Relaxed surfaces of Zn24Se6S17 (Pm)

Miller indices refer to the conventional cell with roughly a = 3.9 Å, b = 11.5 Å, c = 21.5 Å, beta = 90.7°. A slab's termination, or an adsorbate's site, needn't be the most stable one. Unless it was free, the lattice is the bulk crystal's, which may come from another functional.

A (010) slab (17 S, 6 Se and 24 Zn atoms), relaxed in r2SCAN with the first 16 atoms held:
47
Lattice="3.8592 0 0 0.258 21.5313 0 0 0 23.9131" pbc="T T F"
Se 2.146 20.268 10.732
S 1.999 4.168 10.754
Zn 0.069 5.503 10.773
S 2.002 9.536 10.816
Zn 3.932 10.864 10.817
S 2.007 14.905 10.768
Zn 3.936 16.242 10.78
Zn 3.834 0.177 10.866
S 3.862 1.572 12.704
Zn 1.94 2.877 12.704
S 3.933 6.825 12.704
Zn 2.003 8.16 12.704
S 3.931 12.244 12.704
Zn 2 13.582 12.704
S 4.01 17.524 12.704
Zn 2.087 18.825 12.704
S 1.953 4.258 6.778
S 2.011 14.604 6.765
S 1.996 9.477 6.865
Zn 3.94 15.667 7.238
Zn 3.882 5.276 7.345
Zn 3.925 10.518 7.401
Zn 1.363 21.113 7.591
Zn 2.064 19.049 8.507
Se 3.859 1.471 8.728
Zn 1.91 2.979 8.706
Se 3.967 17.568 8.682
Zn 1.988 8.249 8.832
Zn 2.008 13.539 8.831
S 3.915 6.922 8.917
S 3.937 12.215 8.923
S 1.959 4.25 14.594
S 2.005 9.564 14.58
S 2.054 14.905 14.608
Se 2.14 20.328 14.636
Zn 3.822 0.287 14.703
Zn 3.894 5.575 14.701
Zn 3.937 10.905 14.661
Zn 3.989 16.234 14.702
Zn 1.976 7.868 16.102
Zn 2.03 13.176 16.098
Zn 1.918 2.619 16.164
Zn 2.09 18.578 16.24
S 3.906 6.826 16.646
S 3.959 12.131 16.629
Se 3.847 1.459 16.843
Se 4.02 17.379 16.857

A (010) slab (17 S, 6 Se and 24 Zn atoms), relaxed in r2SCAN with the first 16 atoms held:
47
Lattice="3.8592 0 0 0.258 21.5313 0 0 0 23.5711" pbc="T T F"
Zn 1.934 19.193 10.39
Se 0.1 1.345 10.67
Zn 2.01 2.848 10.74
Se 3.875 17.701 10.723
S 3.932 6.89 10.819
Zn 2.002 8.213 10.818
S 3.933 12.186 10.821
Zn 2.003 13.508 10.82
S 1.999 4.168 12.679
Zn 0.069 5.503 12.698
S 2.002 9.536 12.741
Zn 3.932 10.864 12.742
S 2.007 14.905 12.693
Zn 3.936 16.242 12.705
Se 2.146 20.268 12.658
Zn 3.834 0.177 12.792
Se 0.496 1.013 6.917
S 0.144 6.811 6.884
S 3.907 12.121 6.871
Se 3.73 17.932 6.898
Zn 2.073 7.853 7.419
Zn 1.977 13.171 7.41
Zn 2.423 2.252 7.584
Zn 1.803 18.984 7.837
Zn 3.855 16.278 8.714
S 2.125 4.172 8.825
Zn 0.168 5.55 8.824
Zn 3.936 10.896 8.829
S 2.011 9.566 8.92
S 1.937 14.912 8.87
Zn 1.125 21.196 8.946
S 3.854 1.568 14.646
S 3.919 6.875 14.598
S 3.948 12.249 14.614
S 4.018 17.55 14.641
Zn 1.933 2.892 14.697
Zn 1.992 8.21 14.701
Zn 2.021 13.592 14.675
Zn 2.097 18.883 14.712
Zn 3.879 5.177 16.116
Zn 3.931 10.523 16.107
Zn 3.984 15.833 16.132
Zn 4.066 21.358 16.11
S 1.949 4.14 16.648
S 2.002 9.473 16.641
S 2.054 14.786 16.659
Se 2.135 20.187 16.78

A (100) slab (51 S, 18 Se and 72 Zn atoms), relaxed in r2SCAN with the first 47 atoms held:
141
Lattice="11.4681 0 0 0 21.5328 0 0 0 23.8304" pbc="T T F"
Se 1.828 3.74 10.829
Se 9.64 3.74 10.829
Zn 3.81 5.199 10.908
Zn 7.658 5.199 10.908
Zn 0 5.317 10.903
S 5.734 3.915 10.966
S 5.734 9.197 10.95
S 1.925 9.254 10.953
S 9.543 9.254 10.953
Zn 0 10.577 10.969
Zn 3.847 10.576 10.968
Zn 7.621 10.576 10.968
S 1.924 14.55 11.015
S 5.734 14.614 11.017
S 9.544 14.55 11.015
Zn 0 15.864 11.04
Zn 3.803 15.937 11.029
Zn 7.665 15.937 11.029
S 5.734 19.868 11.009
Zn 3.896 21.263 10.998
Zn 7.572 21.263 10.998
Se 1.775 20.094 11.109
Se 9.693 20.094 11.109
Zn 0 0.196 11.893
Zn 1.495 2.225 12.729
Zn 9.973 2.225 12.729
S 0 6.603 12.845
Se 3.762 1.148 12.929
Se 7.706 1.148 12.929
Zn 5.734 2.592 12.887
S 3.798 6.512 12.853
S 7.67 6.512 12.853
Zn 5.734 7.836 12.863
Zn 1.925 7.91 12.867
Zn 9.543 7.91 12.867
S 0 11.878 12.914
S 3.846 11.881 12.914
S 7.623 11.881 12.914
Zn 1.923 13.204 12.929
Zn 9.545 13.204 12.929
Zn 5.734 13.256 12.931
Zn 5.734 18.54 12.931
S 0 17.156 12.985
S 3.784 17.249 12.974
S 7.684 17.249 12.974
Zn 1.844 18.568 13.001
Zn 9.624 18.568 13.001
Se 1.885 3.731 6.763
Se 9.583 3.731 6.763
S 5.734 3.821 7.004
S 1.92 9.226 7.007
S 5.734 9.188 7.023
S 9.548 9.226 7.007
S 5.734 19.756 7.008
S 1.922 14.551 7.068
S 5.734 14.629 7.105
S 9.546 14.551 7.068
Se 1.711 20.158 7.067
Se 9.757 20.158 7.067
Zn 3.81 4.834 7.542
Zn 7.658 4.834 7.542
Zn 0 4.959 7.46
Zn 3.889 20.912 7.527
Zn 7.579 20.912 7.527
Zn 0 10.262 7.561
Zn 3.835 10.26 7.571
Zn 7.633 10.26 7.571
Zn 0 15.586 7.619
Zn 3.799 15.651 7.653
Zn 7.669 15.651 7.653
Zn 0 0.183 7.99
Zn 1.441 2.28 8.734
Zn 10.028 2.28 8.734
Zn 1.923 7.966 8.95
Zn 9.545 7.966 8.95
Se 3.747 1.198 9.049
Se 7.721 1.198 9.049
Zn 5.734 2.621 8.974
S 0 6.643 8.996
S 3.804 6.576 9.029
S 7.664 6.576 9.029
Zn 5.734 7.901 8.951
Zn 1.919 13.289 9.005
Zn 5.734 13.331 9.015
Zn 9.549 13.289 9.005
Zn 5.734 18.603 9.009
Zn 1.809 18.726 8.994
Zn 9.659 18.726 8.994
S 0 11.956 9.088
S 3.84 11.96 9.09
S 7.628 11.96 9.09
S 0 17.261 9.159
S 3.754 17.357 9.162
S 7.714 17.357 9.162
Se 1.832 3.737 14.698
Se 9.636 3.737 14.698
S 5.734 3.865 14.83
Zn 3.823 5.195 14.823
Zn 7.645 5.195 14.823
Zn 0 5.322 14.832
S 1.921 9.24 14.782
S 5.734 9.191 14.774
S 9.547 9.24 14.782
S 1.924 14.541 14.846
S 9.544 14.541 14.846
S 5.734 14.579 14.842
Zn 0 10.568 14.882
Zn 3.843 10.563 14.878
Zn 7.625 10.563 14.878
Zn 3.816 15.911 14.927
Zn 7.652 15.911 14.927
S 5.734 19.918 14.861
Zn 0 15.853 14.954
Se 1.837 20.004 15.038
Se 9.631 20.004 15.038
Zn 3.894 21.335 14.992
Zn 7.574 21.335 14.992
Zn 0 0.014 15.588
Zn 1.678 1.862 16.158
Zn 9.79 1.862 16.158
Zn 1.92 7.524 16.271
Zn 5.734 7.465 16.262
Zn 9.548 7.524 16.271
Zn 1.918 12.818 16.335
Zn 5.734 12.848 16.323
Zn 9.55 12.818 16.335
Zn 5.734 2.221 16.405
Zn 5.734 18.208 16.361
Zn 1.897 18.098 16.492
Zn 9.571 18.098 16.492
S 3.808 6.419 16.793
S 7.66 6.419 16.793
S 0 6.489 16.823
S 0 11.768 16.867
S 3.836 11.767 16.861
S 7.632 11.767 16.861
S 3.853 17.098 16.923
S 7.615 17.098 16.923
S 0 17.001 16.979
Se 3.745 1.052 17.096
Se 7.723 1.052 17.096

A (10-1) slab (51 S, 18 Se and 72 Zn atoms), relaxed in r2SCAN with the first 52 atoms held:
141
Lattice="11.4681 0 0 0 21.8303 0 0 0 25.0972" pbc="T T F"
S 0 12.753 10.515
S 3.846 12.755 10.514
S 7.623 12.755 10.514
Zn 3.896 0.458 10.776
Zn 7.572 0.458 10.776
S 5.734 20.917 11.034
Se 1.775 21.156 11.092
Se 9.693 21.156 11.092
Zn 1.925 8.838 11.17
Zn 5.734 8.765 11.179
Zn 9.543 8.838 11.17
S 0 7.548 11.379
S 3.798 7.461 11.404
S 7.67 7.461 11.404
Zn 0 1.074 11.575
Zn 3.803 17.051 11.748
Zn 7.665 17.051 11.748
Zn 0 16.981 11.772
Zn 1.495 3.219 12.039
Zn 9.973 3.219 12.039
S 1.924 15.684 11.98
S 5.734 15.747 11.971
S 9.544 15.684 11.98
Zn 5.734 3.607 12.129
Se 3.762 2.194 12.426
Se 7.706 2.194 12.426
Zn 0 11.765 12.637
Zn 3.847 11.763 12.636
Zn 7.621 11.763 12.636
S 5.734 10.403 12.862
S 1.925 10.46 12.855
S 9.543 10.46 12.855
Zn 5.734 19.949 13.161
Zn 1.844 19.989 13.225
Zn 9.624 19.989 13.225
S 3.784 18.686 13.431
S 7.684 18.686 13.431
Zn 3.81 6.46 13.527
Zn 7.658 6.46 13.527
Zn 0 6.575 13.502
S 0 18.597 13.458
Se 1.828 5.011 13.707
Se 9.64 5.011 13.707
S 5.734 5.208 13.812
Zn 1.923 14.697 14.102
Zn 5.734 14.749 14.094
Zn 9.545 14.697 14.102
S 0 13.389 14.321
S 3.846 13.392 14.32
S 7.623 13.392 14.32
Zn 3.896 1.094 14.583
Zn 7.572 1.094 14.583
S 5.734 20.004 7.096
Se 1.716 20.423 7.101
Se 9.753 20.423 7.101
Zn 3.896 21.2 7.403
Zn 7.572 21.2 7.403
S 0 6.719 7.46
S 3.814 6.658 7.497
S 7.655 6.658 7.497
Zn 5.734 7.736 7.833
Zn 1.917 7.784 7.816
Zn 9.551 7.784 7.816
Zn 0 0.12 7.881
S 1.922 14.946 8.084
S 9.546 14.946 8.084
S 5.734 15.03 8.103
Se 3.727 1.516 8.429
Se 7.741 1.516 8.429
Zn 0 16.067 8.445
Zn 3.799 16.138 8.465
Zn 7.669 16.138 8.465
Zn 1.335 2.215 8.771
Zn 10.133 2.215 8.771
Zn 5.734 2.72 8.839
S 1.922 9.803 8.898
S 5.734 9.758 8.919
S 9.546 9.803 8.898
Zn 0 10.931 9.29
Zn 3.839 10.931 9.296
Zn 7.629 10.931 9.296
Zn 5.734 19.29 9.341
Zn 1.818 19.399 9.331
Zn 9.65 19.399 9.331
S 0 17.995 9.641
S 3.758 18.092 9.625
S 7.71 18.092 9.625
Zn 3.795 5.842 9.707
Zn 7.673 5.842 9.707
Zn 0 5.916 9.692
Se 1.84 4.337 9.827
Se 9.628 4.337 9.827
S 5.734 4.605 10.002
Zn 1.922 14.117 10.261
Zn 9.546 14.117 10.261
Zn 5.734 14.164 10.261
Se 1.742 0.008 14.828
Se 9.726 0.008 14.828
S 5.734 21.571 14.753
S 3.794 8.125 15.114
S 7.674 8.125 15.114
S 0 8.199 15.106
Zn 1.926 9.538 15.114
Zn 5.734 9.461 15.12
Zn 9.542 9.538 15.114
Zn 0 2.004 15.51
Zn 3.807 17.702 15.645
Zn 7.661 17.702 15.645
S 1.918 16.361 15.727
S 5.734 16.406 15.717
S 9.55 16.361 15.727
Zn 0 17.664 15.685
Zn 1.827 3.932 16.036
Zn 9.641 3.932 16.036
Zn 5.734 4.084 16.141
Se 3.81 2.632 16.408
Se 7.658 2.632 16.408
Zn 0 12.269 16.588
Zn 3.838 12.256 16.586
Zn 7.63 12.256 16.586
Zn 5.734 20.216 16.601
Zn 1.888 20.251 16.612
Zn 9.58 20.251 16.612
S 5.734 10.985 16.743
S 1.916 11.029 16.756
S 9.552 11.029 16.756
Zn 3.831 6.673 16.894
Zn 7.637 6.673 16.894
Zn 0 6.76 16.868
S 0 19.256 17.346
S 3.81 19.302 17.305
S 7.658 19.302 17.305
Zn 1.917 14.861 17.487
Zn 5.734 14.889 17.465
Zn 9.551 14.861 17.487
Se 1.876 5.664 17.749
Se 9.592 5.664 17.749
S 5.734 5.824 17.677
S 0 13.976 18.191
S 3.836 13.973 18.179
S 7.632 13.973 18.179

A (031) slab (51 S, 18 Se and 72 Zn atoms), relaxed in r2SCAN with the first 53 atoms held:
141
Lattice="3.8592 0 0 0.7741 65.6039 0 0 0 25.0093" pbc="T T F"
S 3.932 8.452 10.487
S 4.19 30.324 10.512
S 4.449 52.127 10.51
Zn 4.194 39.862 10.734
Zn 3.93 17.881 10.767
Zn 4.452 61.734 10.759
S 1.997 16.591 10.996
S 2.265 38.544 10.956
S 2.523 60.42 11.004
Zn 2.268 26.331 11.14
Zn 2.456 48.24 11.2
Zn 2.01 4.487 11.272
Se 0.358 24.839 11.334
S 4.378 46.955 11.429
Se 0.1 3.019 11.603
Zn 3.933 12.701 11.686
Zn 1.934 21.164 11.702
Zn 4.19 34.574 11.71
Zn 4.448 56.434 11.662
S 2.003 11.397 11.918
S 2.26 33.266 11.941
S 2.519 55.126 11.896
Zn 2.345 42.742 12.177
Se 3.875 19.753 12.291
S 4.268 41.461 12.404
Se 4.391 63.518 12.455
Zn 2.45 65.045 12.522
Zn 3.94 7.495 12.611
Zn 4.187 29.287 12.604
Zn 4.445 51.162 12.643
S 2.011 6.199 12.841
S 2.257 27.97 12.819
S 2.515 49.851 12.895
Zn 2.003 15.641 13.12
Zn 2.258 37.579 13.093
Zn 2.52 59.372 13.093
S 4.189 36.262 13.327
S 4.449 58.071 13.323
S 3.933 14.34 13.351
Zn 4.35 45.902 13.482
Zn 0.864 1.71 13.638
Zn 4.092 24.06 13.627
Se 2.146 22.619 13.747
Se 2.404 44.508 13.866
Zn 2.002 10.427 14.043
Zn 2.261 32.242 14.041
Zn 2.518 54.159 14.02
S 3.932 9.124 14.275
S 4.191 30.927 14.274
S 4.448 52.856 14.251
Zn 3.936 18.662 14.498
Zn 4.194 40.535 14.522
Zn 4.446 62.285 14.531
S 2.297 37.492 7.049
S 2.568 59.525 7.099
S 1.89 16.005 7.165
Zn 4.227 38.571 7.289
Se 4.355 46.012 7.308
S 3.865 2.401 7.448
Zn 4.499 60.602 7.42
Zn 3.818 17.099 7.499
Se 0.754 23.837 7.653
Zn 2.426 47.251 7.737
Zn 1.936 3.455 7.84
S 1.986 10.61 8.034
Zn 2.685 25.12 8.141
S 2.266 32.488 8.053
S 2.526 54.347 8.062
Se 4.237 40.764 8.309
Zn 3.916 11.734 8.382
Zn 4.195 33.614 8.4
Zn 4.455 55.48 8.41
Se 3.76 19.286 8.522
S 4.517 62.633 8.483
Zn 2.308 42.071 8.642
Zn 2.586 63.79 8.836
S 2.41 27.307 8.868
S 2.453 49.193 8.909
S 1.984 5.446 8.977
Zn 3.915 6.572 9.332
Zn 1.957 14.983 9.276
Zn 1.823 20.532 9.29
Zn 0.467 28.459 9.316
Zn 2.279 36.842 9.333
Zn 4.382 50.32 9.279
Zn 2.536 58.752 9.329
S 3.892 13.694 9.534
S 4.464 57.453 9.55
Zn 3.862 1.574 9.645
S 4.206 35.561 9.577
Zn 4.335 45.397 9.712
Zn 1.115 22.907 9.943
Se 1.914 0.156 10.019
Se 2.394 43.934 10
Zn 2.001 9.8 10.217
Zn 2.253 31.683 10.239
Zn 2.524 53.499 10.234
S 2.009 17.354 14.624
S 2.265 39.216 14.668
S 2.52 60.996 14.7
Zn 2.023 5.143 15.039
Se 0.122 3.556 15.116
Zn 2.191 27.081 15.14
S 4.113 25.753 15.161
Zn 2.461 48.987 15.216
Se 4.409 47.485 15.335
Zn 4.186 35.269 15.538
Zn 3.94 13.393 15.581
S 2.255 33.962 15.619
S 2.514 55.839 15.626
Zn 4.443 57.126 15.551
S 2.011 12.092 15.68
S 4.019 20.118 16.218
Zn 2.094 21.344 16.15
Zn 2.252 43.383 16.318
Se 4.169 41.96 16.449
Zn 0.113 7.913 16.49
Zn 2.007 15.985 16.466
Zn 2.266 37.821 16.485
Zn 2.513 59.63 16.535
Se 4.539 63.634 16.545
Zn 4.153 29.858 16.565
Zn 4.434 51.805 16.554
S 2.046 6.667 16.664
S 2.221 28.638 16.727
S 2.503 50.596 16.748
Zn 1.584 45.647 16.774
Zn 4.066 24.224 16.883
Zn 2.615 64.937 16.854
Zn 3.872 2.236 17.094
S 3.936 15.064 17.177
S 4.195 36.888 17.185
S 4.443 58.709 17.235
Zn 2.033 10.532 17.398
Zn 2.233 32.487 17.406
Zn 2.506 54.39 17.432
Se 2.135 23.211 17.736
Se 1.94 1.349 18.117
S 3.962 9.636 18.082
S 4.162 31.616 18.112
S 4.435 53.535 18.142
